Relaxed structures: I41/amd YSi2(103) on P4/mbm Nb3B2(100)

3 cells of YSi2(103) on 6 of Nb3B2(100), with [3-3-1] along [01-3]; the film is strained by +5.0% and +4.5% in the plane and −3.9% along its normal. The learned potential PET-MAD placed the film on the substrate, for up to three pairs of terminations. DFT then relaxed up to 6 Å on each side of the interface, with the rest of the substrate held and the rest of the film rigid, and the same atoms of each slab alone.

The interface (48 B, 72 Nb, 48 Si and 24 Y atoms), relaxed in r2SCAN+rVV10:
192
Lattice="9.867 6.195 0 -9.867 6.195 0 0 0 38.4" pbc="T T F"
B -3.294 2.503 7.484
B -0.005 2.503 7.484
B 3.284 2.503 7.484
B -3.294 8.698 7.484
B -0.005 8.698 7.484
B 3.284 8.698 7.484
Nb -4.936 4.107 7.721
Nb -1.647 4.107 7.721
Nb 1.642 4.107 7.721
Nb 4.931 4.107 7.721
Nb -1.647 10.302 7.721
Nb 1.642 10.302 7.721
Nb -1.647 1.064 8.483
Nb 1.642 1.064 8.483
Nb -4.936 7.259 8.483
Nb -1.647 7.259 8.483
Nb 1.642 7.259 8.483
Nb 4.931 7.259 8.483
B -6.579 5.501 9.013
B -3.29 5.501 9.013
B -0.001 5.501 9.013
B 3.288 5.501 9.013
B 6.577 5.501 9.013
B -0.001 11.696 9.013
Nb -3.289 3.086 9.684
Nb 0 3.086 9.684
Nb 3.289 3.086 9.684
Nb -3.289 9.281 9.684
Nb 0 9.281 9.684
Nb 3.289 9.281 9.684
B -0.001 0.643 10.261
B -6.579 6.838 10.261
B -3.29 6.838 10.261
B -0.001 6.838 10.261
B 3.288 6.838 10.261
B 6.577 6.838 10.261
Nb -4.933 5.101 10.761
Nb -1.644 5.101 10.761
Nb 1.645 5.101 10.761
Nb 4.934 5.101 10.761
Nb -1.644 11.296 10.761
Nb 1.645 11.296 10.761
Nb -1.644 1.97 11.617
Nb 1.645 1.97 11.617
Nb -4.933 8.165 11.617
Nb -1.644 8.165 11.617
Nb 1.645 8.165 11.617
Nb 4.934 8.165 11.617
B -3.288 3.756 12.105
B 0.001 3.756 12.105
B 3.29 3.756 12.105
B -3.288 9.951 12.105
B 0.001 9.951 12.105
B 3.29 9.951 12.105
Nb 0 0 12.725
Nb -6.578 6.195 12.725
Nb -3.289 6.195 12.725
Nb 0 6.195 12.725
Nb 3.289 6.195 12.725
Nb 6.578 6.195 12.725
B -3.289 2.443 13.379
B 0 2.443 13.379
B 3.289 2.443 13.379
B -3.289 8.639 13.379
B 0 8.639 13.379
B 3.289 8.639 13.379
Nb 1.643 4.204 13.828
Nb 4.938 4.209 13.835
Nb -1.645 10.397 13.835
Nb 1.648 10.401 13.835
Nb -4.925 4.196 13.851
Nb -1.653 4.202 13.858
Nb -1.651 1.104 14.732
Nb 1.639 1.097 14.709
Nb -4.925 7.278 14.691
Nb -1.65 7.287 14.704
Nb 1.642 7.305 14.696
Nb 4.941 7.304 14.734
B -6.561 5.537 15.181
B -3.291 5.518 15.205
B -0.025 5.538 15.164
B 3.301 5.548 15.159
B 6.569 5.549 15.185
B -0.007 11.739 15.169
Nb -0.002 3.082 15.831
Nb 3.298 3.07 15.776
Nb -3.278 9.267 15.815
Nb -0.023 9.275 15.81
Nb 3.298 9.271 15.84
Nb -3.281 3.08 15.909
B 0.007 0.682 16.524
B -3.282 6.842 16.501
B -0.026 6.841 16.476
B 3.297 6.842 16.514
B -6.591 6.854 16.502
B 6.58 6.861 16.553
Nb 1.64 5.12 16.855
Nb 4.945 5.093 16.945
Nb -1.65 11.314 16.904
Nb 1.646 11.336 16.875
Nb -4.924 5.127 16.986
Nb -1.657 5.109 16.971
Nb -4.932 8.159 17.634
Nb 1.593 8.179 17.702
Nb -1.603 1.944 17.809
Nb 1.666 2.069 17.829
Nb -1.657 8.163 17.791
Nb 4.924 8.132 17.891
B 3.338 3.78 18.013
B -0.004 3.886 18.101
B -3.329 9.954 18.148
B -0.019 9.996 18.145
B 3.36 10.026 18.16
B -3.306 3.869 18.379
Nb 0.038 6.182 18.939
Nb 3.075 5.879 18.989
Nb 6.542 6.032 19.042
Nb 0.052 12.307 18.977
Nb -3.305 6.32 19.08
Nb -6.658 6.363 19.056
Si 1.712 10.343 19.286
Si -1.745 10.305 19.402
Si 3.084 8.431 19.757
Si -3.122 2.353 19.87
Y 4.579 3.142 20.335
Si 1.505 1.716 20.511
Y -0.658 3.828 20.636
Y -5.139 4.356 20.571
Si -1.513 6.74 20.878
Si 1.567 6.875 20.929
Si -8.383 5.536 21.149
Y 4.771 6.892 21.258
Y -0.053 9.226 21.308
Si 2.47 4.801 21.456
Y 8.616 6.851 21.587
Si -4.025 6.856 21.664
Si 6.66 4.694 21.85
Si -6.493 6.869 21.858
Si -3.322 2.785 22.266
Si 4.358 4.647 22.93
Si 4.057 9.029 22.906
Si -1.448 6.896 23.299
Y 1.927 2.717 23.567
Si -1.338 2.816 23.591
Si -1.518 10.915 23.566
Y 2.074 6.869 23.779
Y 2.056 11.052 23.83
Si -0.384 4.911 24.228
Si -0.359 8.894 24.247
Y -3.77 4.89 24.313
Y -3.726 8.835 24.252
Si -0.457 0.66 24.366
Y 6.136 6.874 24.428
Si 3.846 4.787 25.158
Si -6.021 6.852 25.158
Si 3.846 8.917 25.158
Si 1.506 4.83 25.781
Si -8.361 6.895 25.781
Si 1.506 8.96 25.781
Y -0.856 2.745 26.543
Y -0.856 6.875 26.543
Y -0.856 11.005 26.543
Si -4.156 2.743 26.614
Si 5.711 4.808 26.614
Si -4.156 6.873 26.614
Y 3.369 2.739 27.288
Y -6.498 4.804 27.288
Si -3.184 4.809 27.272
Y 3.369 6.869 27.288
Si 6.683 6.873 27.272
Si -3.184 8.938 27.272
Si 1.031 0.671 28.049
Si 1.031 4.801 28.049
Si 1.031 8.931 28.049
Si -1.335 4.807 28.723
Si 8.532 6.872 28.723
Si -1.335 8.937 28.723
Y -3.592 2.742 29.605
Y 6.275 4.807 29.605
Y -3.592 6.872 29.605
Si 2.798 4.807 29.65
Si -7.069 6.872 29.65
Si 2.798 8.937 29.65
Y 0.388 2.74 30.139
Y 0.388 6.87 30.139
Y 0.388 11.001 30.139
Si 3.837 2.74 30.327
Si -6.03 4.805 30.327
Si 3.837 6.87 30.327
Si -1.664 4.805 30.981
Si 8.203 6.87 30.981
Si -1.664 8.935 30.981

The strained slab of I41/amd YSi2(103) alone (48 Si and 24 Y atoms), relaxed in r2SCAN+rVV10:
72
Lattice="9.867 6.195 0 -9.867 6.195 0 0 0 25.6" pbc="T T F"
Si -2.959 2.751 7.298
Si 6.908 4.816 7.298
Si -2.959 6.881 7.298
Si 1.473 2.75 7.936
Si 1.474 6.88 7.936
Si 1.473 11.01 7.936
Y -5.027 4.816 8.14
Y 4.84 6.881 8.14
Y -5.027 8.946 8.14
Si 2.468 4.815 8.594
Si -7.399 6.88 8.593
Si 2.468 8.945 8.594
Y -1.079 0.686 8.716
Y -1.079 4.816 8.716
Y -1.079 8.946 8.716
Si -3.301 2.748 9.544
Si 6.566 4.813 9.544
Si -3.301 6.878 9.544
Si 4.198 4.818 10.214
Si -5.669 6.883 10.214
Si 4.198 8.948 10.214
Si -1.436 2.751 10.977
Y 1.905 2.753 10.98
Si -1.436 6.881 10.977
Y 1.905 6.883 10.98
Si -1.436 11.011 10.977
Y 1.905 11.013 10.98
Si -0.448 0.686 11.671
Y -3.811 4.811 11.733
Si -0.448 4.816 11.671
Y 6.056 6.876 11.733
Y -3.811 8.941 11.733
Si -0.448 8.946 11.671
Si 3.812 4.793 12.503
Si -6.056 6.858 12.503
Si 3.812 8.923 12.503
Si 1.471 4.836 13.126
Si -8.396 6.901 13.126
Si 1.471 8.966 13.126
Y -0.891 2.751 13.888
Y -0.891 6.881 13.888
Y -0.891 11.011 13.888
Si -4.191 2.749 13.958
Si 5.676 4.814 13.958
Si -4.191 6.879 13.958
Y 3.334 2.745 14.632
Y -6.533 4.809 14.632
Si -3.219 4.814 14.617
Y 3.334 6.875 14.632
Si 6.648 6.879 14.617
Si -3.219 8.944 14.617
Si 0.996 0.676 15.393
Si 0.996 4.806 15.393
Si 0.996 8.936 15.393
Si -1.37 4.812 16.068
Si 8.497 6.877 16.068
Si -1.37 8.942 16.068
Y -3.627 2.748 16.949
Y 6.24 4.813 16.949
Y -3.627 6.878 16.949
Si 2.763 4.813 16.995
Si -7.104 6.878 16.995
Si 2.763 8.943 16.995
Y 0.353 2.746 17.484
Y 0.353 6.876 17.484
Y 0.353 11.006 17.484
Si 3.802 2.746 17.672
Si -6.065 4.811 17.672
Si 3.802 6.876 17.672
Si -1.699 4.811 18.326
Si 8.168 6.875 18.326
Si -1.699 8.941 18.326

The interface (48 B, 72 Nb, 48 Si and 24 Y atoms), relaxed in r2SCAN+rVV10:
192
Lattice="9.867 6.195 0 -9.867 6.195 0 0 0 38.4" pbc="T T F"
Nb -0.001 0.138 7.465
Nb -6.579 6.333 7.465
Nb -3.29 6.333 7.465
Nb -0.001 6.333 7.465
Nb 3.288 6.333 7.465
Nb 6.577 6.333 7.465
B -3.289 2.314 8.283
B 0 2.314 8.283
B 3.289 2.314 8.283
B -3.289 8.509 8.283
B 0 8.509 8.283
B 3.289 8.509 8.283
Nb -4.932 4.157 8.54
Nb -1.643 4.157 8.54
Nb 1.646 4.157 8.54
Nb 4.935 4.157 8.54
Nb -1.643 10.352 8.54
Nb 1.646 10.352 8.54
Nb -1.644 1.044 9.424
Nb 1.645 1.044 9.424
Nb -4.933 7.239 9.424
Nb -1.644 7.239 9.424
Nb 1.645 7.239 9.424
Nb 4.934 7.239 9.424
B -6.579 5.496 9.805
B -3.29 5.496 9.805
B -0.001 5.496 9.805
B 3.288 5.496 9.805
B 6.577 5.496 9.805
B -0.001 11.691 9.805
Nb -3.289 3.108 10.494
Nb 0 3.108 10.494
Nb 3.289 3.108 10.494
Nb -3.289 9.303 10.494
Nb 0 9.303 10.494
Nb 3.289 9.303 10.494
B 0 0.637 11.182
B -6.578 6.832 11.182
B -3.289 6.832 11.182
B 0 6.832 11.182
B 3.289 6.832 11.182
B 6.578 6.832 11.182
Nb -4.933 5.087 11.604
Nb -1.644 5.087 11.604
Nb 1.645 5.087 11.604
Nb 4.934 5.087 11.604
Nb -1.644 11.282 11.604
Nb 1.645 11.282 11.604
Nb -1.644 1.992 12.504
Nb 1.645 1.992 12.504
Nb -4.933 8.187 12.504
Nb -1.644 8.187 12.504
Nb 1.645 8.187 12.504
Nb 4.934 8.187 12.504
B -3.289 3.752 12.937
B 0 3.752 12.937
B 3.289 3.752 12.937
B -3.289 9.947 12.937
B 0 9.947 12.937
B 3.289 9.947 12.937
Nb 0 0 13.591
Nb -6.578 6.195 13.591
Nb -3.289 6.195 13.591
Nb 0 6.195 13.591
Nb 3.289 6.195 13.591
Nb 6.578 6.195 13.591
B -3.284 2.444 14.226
B 3.287 2.445 14.235
B 3.286 8.645 14.237
B -0.001 2.453 14.264
B -3.286 8.648 14.257
B 0 8.644 14.257
Nb -4.938 4.216 14.688
Nb -1.63 4.221 14.708
Nb 1.628 4.234 14.729
Nb 4.929 4.218 14.698
Nb -1.642 10.407 14.71
Nb 1.644 10.41 14.705
Nb 4.928 7.297 15.541
Nb -1.63 1.099 15.582
Nb 1.633 1.109 15.596
Nb -4.931 7.3 15.564
Nb -1.633 7.307 15.592
Nb 1.637 7.306 15.577
B 6.569 5.53 16.037
B -6.57 5.555 16.05
B -3.27 5.542 16.061
B 0.01 5.548 16.096
B 3.252 5.545 16.055
B 0.001 11.733 16.08
Nb -3.27 3.09 16.616
Nb 3.245 3.082 16.626
Nb 0.018 3.104 16.739
Nb -3.287 9.301 16.72
Nb 0.004 9.309 16.719
Nb 3.285 9.303 16.651
B 6.575 6.843 17.282
B -3.281 6.885 17.33
B 0.003 6.901 17.317
B 3.296 6.882 17.279
B -0.006 0.69 17.372
B -6.585 6.887 17.351
Nb 4.884 5.125 17.741
Nb -8.188 5.142 17.792
Nb -4.95 5.118 17.76
Nb -1.63 5.129 17.819
Nb -1.651 11.325 17.819
Nb 1.647 5.201 17.948
Nb 4.974 8.205 18.547
Nb 1.718 8.142 18.64
Nb -4.935 8.213 18.565
Nb -1.704 1.966 18.669
Nb -1.63 8.208 18.73
Nb 1.674 2.022 18.806
B -3.3 3.725 18.808
B 3.307 3.738 18.767
B 3.311 9.941 18.973
B -0.064 3.733 19.069
B -3.317 9.978 19.082
B -0.01 9.993 19.061
Si -3.336 6.214 19.463
Si 6.435 6.191 19.511
Si -9.791 6.214 19.56
Si 1.697 10.407 20.278
Si 1.253 4.162 20.537
Si -3.379 2.563 20.586
Y -6.067 6.15 20.684
Si -3.431 8.508 20.675
Si 0.279 8.571 20.722
Si 1.826 6.451 20.836
Y 4.349 4.341 20.922
Y 3.755 8.565 21.226
Y -1.608 10.657 21.313
Y -1.103 6.144 21.369
Si 2.116 2.13 21.537
Y -0.708 2.165 21.578
Si -3.759 4.453 22.084
Si 6.108 6.538 22.105
Si 3.642 6.344 22.909
Si -5.84 8.408 22.936
Si -6.032 4.445 23.006
Si -2.084 8.404 23.51
Si -1.88 4.291 23.597
Si 7.971 6.343 23.623
Y 1.503 4.285 23.684
Y 1.249 8.397 23.696
Y -8.36 6.383 23.79
Si -0.961 10.409 24.318
Si -0.99 2.226 24.447
Y 5.643 4.323 24.416
Y -4.197 6.372 24.438
Si -0.968 6.421 24.353
Y 5.584 8.44 24.442
Si 3.297 2.206 25.204
Si -6.571 4.271 25.204
Si 3.297 6.336 25.204
Si 0.956 2.249 25.827
Si 0.956 6.379 25.827
Si 0.956 10.509 25.827
Y -1.406 4.294 26.589
Y 8.461 6.359 26.589
Y -1.406 8.424 26.589
Si -4.706 4.292 26.659
Si 5.161 6.357 26.659
Si -4.706 8.422 26.659
Y 2.819 4.288 27.333
Si 6.133 4.292 27.318
Y -7.048 6.353 27.333
Si -3.734 6.357 27.318
Y 2.819 8.418 27.333
Si 6.133 8.422 27.318
Si 0.481 2.219 28.094
Si 0.481 6.349 28.094
Si 0.481 10.479 28.094
Si -1.885 2.225 28.769
Si -1.885 6.355 28.769
Si -1.885 10.485 28.769
Si 2.248 2.226 29.696
Y -4.142 4.291 29.65
Si 2.248 6.356 29.696
Y 5.725 6.356 29.65
Y -4.142 8.421 29.65
Si 2.248 10.486 29.696
Y -0.162 0.159 30.185
Y -0.162 4.289 30.185
Y -0.162 8.419 30.185
Si 3.287 4.289 30.372
Si -6.58 6.354 30.372
Si 3.287 8.419 30.372
Si -2.214 2.224 31.026
Si -2.214 6.354 31.026
Si -2.214 10.484 31.026

The interface (48 B, 72 Nb, 48 Si and 24 Y atoms), relaxed in r2SCAN+rVV10:
192
Lattice="9.867 6.195 0 -9.867 6.195 0 0 0 38.4" pbc="T T F"
Nb -8.223 7.134 7.423
Nb -4.933 7.134 7.423
Nb -1.644 7.134 7.423
Nb 1.645 7.134 7.423
Nb 4.933 7.134 7.423
Nb 8.223 7.134 7.423
B -6.579 5.634 7.916
B -3.29 5.634 7.916
B -0.001 5.634 7.916
B 3.289 5.634 7.916
B 6.578 5.634 7.916
B 0 11.829 7.916
Nb -3.288 3.101 8.236
Nb 0.001 3.101 8.236
Nb 3.29 3.101 8.236
Nb -3.288 9.296 8.236
Nb 0.001 9.296 8.236
Nb 3.29 9.296 8.236
B -0.001 0.735 9.1
B -6.579 6.93 9.1
B -3.29 6.93 9.1
B -0.001 6.93 9.1
B 3.288 6.93 9.1
B 6.577 6.93 9.1
Nb -4.933 5.103 9.516
Nb -1.644 5.103 9.516
Nb 1.645 5.103 9.516
Nb 4.934 5.103 9.516
Nb -1.644 11.298 9.516
Nb 1.645 11.298 9.516
Nb -1.643 2.001 10.36
Nb 1.646 2.001 10.36
Nb -4.932 8.196 10.36
Nb -1.643 8.196 10.36
Nb 1.646 8.196 10.36
Nb 4.935 8.196 10.36
B -3.289 3.747 10.804
B 0 3.747 10.804
B 3.289 3.747 10.804
B -3.289 9.942 10.804
B 0 9.942 10.804
B 3.289 9.942 10.804
Nb 0 0.007 11.475
Nb -6.578 6.202 11.475
Nb -3.289 6.202 11.475
Nb 0 6.202 11.475
Nb 3.289 6.202 11.475
Nb 6.578 6.202 11.475
B -3.289 2.443 12.114
B 0 2.443 12.114
B 3.289 2.443 12.114
B -3.289 8.638 12.114
B 0 8.638 12.114
B 3.289 8.638 12.114
Nb -4.934 4.204 12.565
Nb -1.645 4.204 12.565
Nb 1.645 4.204 12.565
Nb 4.934 4.204 12.565
Nb -1.645 10.399 12.565
Nb 1.645 10.399 12.565
Nb -1.645 1.107 13.45
Nb 1.645 1.107 13.45
Nb -4.934 7.302 13.45
Nb -1.645 7.302 13.45
Nb 1.645 7.302 13.45
Nb 4.934 7.302 13.45
B -6.586 5.547 13.934
B -3.294 5.543 13.914
B 0.012 5.544 13.915
B 3.296 5.542 13.932
B 6.577 5.537 13.933
B -0.001 11.739 13.933
Nb -3.286 3.103 14.531
Nb 0.012 3.108 14.537
Nb 0 9.306 14.539
Nb 3.297 9.306 14.543
Nb 3.285 3.103 14.558
Nb -3.303 9.297 14.551
B 0.002 0.648 15.242
B -3.305 6.839 15.217
B 0.007 6.843 15.212
B 3.308 6.84 15.235
B 6.584 6.836 15.232
B -6.594 6.851 15.253
Nb -1.637 5.117 15.642
Nb -4.938 5.121 15.664
Nb 1.659 5.13 15.674
Nb 4.928 5.096 15.701
Nb -1.649 11.306 15.687
Nb 1.641 11.311 15.691
Nb -1.67 8.171 16.45
Nb -1.635 1.981 16.474
Nb 1.621 1.986 16.534
Nb 1.68 8.176 16.471
Nb 4.962 8.165 16.51
Nb -4.965 8.15 16.551
B -3.273 3.788 16.878
B 0.026 3.805 16.929
B -0.014 10.046 16.943
B 3.284 10.025 16.941
B 3.277 3.81 16.989
B -3.303 9.975 16.988
Nb -3.273 6.242 17.711
Nb 0.032 6.306 17.696
Nb -0.004 0.019 17.847
Nb 3.348 6.248 17.823
Nb 6.598 6.198 17.772
Nb -6.651 6.233 17.875
B -0.005 8.68 17.956
B 3.369 8.688 18.108
B -3.269 2.51 18.158
B -0.019 2.511 18.226
B 3.212 2.5 18.204
B -3.276 8.624 18.157
Nb -1.624 4.14 18.522
Nb -4.91 4.157 18.537
Nb 4.931 3.991 18.717
Nb 1.64 4.247 18.692
Nb 1.652 10.126 18.711
Nb -1.658 10.183 18.699
Si -1.713 1.59 19.233
Si 1.628 1.685 19.321
Si -0.398 8.162 19.767
Si -0.715 5.734 20.225
Si 3.514 8.967 20.156
Si 3.409 5.357 20.519
Si -6.261 5.18 20.551
Y -3.331 7.678 20.673
Y -3.26 3.453 21.003
Y 6.665 5.645 20.981
Si 4.423 3.376 21.41
Y -9.008 5.734 21.378
Si -1.135 9.621 21.542
Y 1.418 7.364 21.627
Si 4.383 7.396 21.586
Y 0.875 3.53 21.651
Si -1.341 1.457 22.127
Si -1.371 5.625 22.43
Si -3.832 5.63 22.883
Si -3.529 9.74 22.919
Si 6.245 7.647 22.994
Si 0.452 9.702 23.492
Si 0.533 1.399 23.682
Y 3.845 5.497 23.738
Y -5.991 7.657 23.703
Y 3.817 9.707 23.672
Si 0.586 5.582 23.787
Si -8.346 5.512 24.344
Y 8.097 5.588 24.43
Y -1.796 7.701 24.418
Y -1.791 3.506 24.454
Si 1.482 3.453 24.469
Si 1.477 7.71 24.471
Si -4.088 5.592 25.221
Si 5.779 7.657 25.221
Si -4.088 9.722 25.221
Si 3.439 3.484 25.844
Si -6.428 5.549 25.844
Si 3.439 7.614 25.844
Y 1.077 1.438 26.605
Y 1.077 5.569 26.605
Y 1.077 9.698 26.605
Si -2.224 1.441 26.676
Si -2.224 5.571 26.676
Si -2.224 9.701 26.676
Y -4.566 3.51 27.35
Si -1.252 3.505 27.335
Y 5.301 5.575 27.35
Si 8.615 5.57 27.335
Y -4.566 7.64 27.35
Si -1.252 7.635 27.335
Si 2.963 3.513 28.111
Si -6.904 5.578 28.111
Si 2.963 7.643 28.111
Si 0.598 3.507 28.786
Si 0.598 7.637 28.786
Si 0.598 11.767 28.786
Y -1.66 1.441 29.667
Si 4.731 3.507 29.712
Si -5.136 5.572 29.712
Y -1.66 5.571 29.667
Si 4.731 7.637 29.712
Y -1.66 9.701 29.667
Y 2.32 5.573 30.202
Y -7.547 7.638 30.202
Y 2.32 9.703 30.202
Si -4.098 3.508 30.389
Si 5.769 5.573 30.389
Si -4.098 7.638 30.389
Si 0.268 3.509 31.043
Si 0.268 7.639 31.043
Si 0.268 11.769 31.043
